Relaxed surfaces of FeAsO4 (Cmcm)

Miller indices refer to the conventional cell with roughly a = 5.5 Å, b = 8.2 Å, c = 6.3 Å. A slab's termination, or an adsorbate's site, needn't be the most stable one. Unless it was free, the lattice is the bulk crystal's, which may come from another functional.

A (112) slab (8 As, 8 Fe and 32 O atoms), relaxed in r2SCAN+U:
48
Lattice="4.8667 0 0 -1.2373 11.0562 0 0 0 23.5118" pbc="T T F"
O 0.318 1.401 6.837
O 3.267 3.559 6.766
O 3.37 6.501 7.206
O -0.625 9.194 7.207
As -0.249 2.863 7.499
O 0.78 4.194 7.585
Fe 2.455 4.955 7.799
Fe -1.145 10.864 7.889
As -0.72 7.725 8.078
O 1.933 10.594 8.449
O 0.844 7.219 8.462
O 4.02 2.391 8.996
O 3.313 8.108 9.48
O 0.883 0.172 9.651
O 2.498 5.306 9.79
As 1.27 10.742 9.994
O 1.546 2.828 10.185
Fe 1.744 7.28 10.201
Fe -0.074 1.906 10.673
O 1.22 9.264 10.845
O 3.214 0.792 11.006
As 2.36 4.038 10.982
O 0.22 6.509 11.138
O 3.949 3.6 11.439
O 2.733 7.446 12.073
O 1.595 4.538 12.374
As -0.545 7.008 12.53
O 3.467 10.254 12.506
O 0.594 1.782 12.667
Fe 1.889 9.14 12.839
Fe 0.071 3.766 13.311
O 0.269 8.218 13.327
As 0.545 0.304 13.518
O 4.183 5.74 13.722
O 0.932 10.874 13.86
O 3.369 2.938 14.032
O 2.661 8.655 14.516
O 0.97 3.827 15.05
O 4.748 0.452 15.063
As 2.535 3.321 15.434
Fe 2.96 0.182 15.623
Fe -0.64 6.092 15.713
O 1.035 6.852 15.927
As 2.064 8.184 16.013
O 2.439 1.852 16.305
O 3.311 4.545 16.306
O 3.414 7.487 16.746
O 1.496 9.646 16.675
